Relaxed structures from a DFT study of gaseous ZrCl(OMe)2; name: chlorodimethoxozirconium

They can include metastable forms and fragments. An ion may have rearranged or come apart. Learned potentials proposed many of the starting structures.

The neutral form of ZrCl(OMe)2 (2 C, 1 Cl, 6 H, 2 O and 1 Zr atoms, doublet), relaxed in ωB97X-D3(BJ):
12
pbc="F F F"
Zr -0.67 -0.963 0.367
Cl -1.981 -2.822 1.078
C 0.385 -0.662 -2.758
O -0.074 -0.826 -1.444
H 0.582 0.395 -2.963
H 1.311 -1.227 -2.904
H -0.364 -1.027 -3.467
C 0.178 1.466 2.451
O -0.201 0.424 1.595
H -0.577 2.259 2.433
H 1.138 1.887 2.136
H 0.274 1.096 3.477

The cation of ZrCl(OMe)2 (2 C, 1 Cl, 6 H, 2 O and 1 Zr atoms, charge +1, singlet), relaxed in ωB97X-D3(BJ):
12
pbc="F F F"
Zr -0.812 0.415 1.209
Cl -3.093 0.652 0.998
C 0.103 -2.607 0.377
O -0.28 -1.326 0.885
H -0.784 -3.105 -0.015
H 0.526 -3.187 1.197
H 0.844 -2.471 -0.41
C 0.734 2.364 -0.905
O 0.092 1.611 0.127
H 1.37 1.699 -1.489
H 1.334 3.144 -0.437
H -0.034 2.811 -1.537

The anion of ZrCl(OMe)2 (2 C, 1 Cl, 6 H, 2 O and 1 Zr atoms, charge -1, singlet), relaxed in ωB97X-D3(BJ):
12
pbc="F F F"
Zr -0.842 -0.902 0.311
Cl -2.476 -2.614 0.892
C -0.091 -0.155 -2.834
O -0.441 -0.515 -1.547
H 0.559 -0.915 -3.291
H -0.982 -0.045 -3.468
H 0.45 0.803 -2.848
C 0.785 0.891 2.582
O 0.085 0.103 1.688
H 1.553 0.303 3.106
H 0.112 1.321 3.338
H 1.289 1.724 2.07
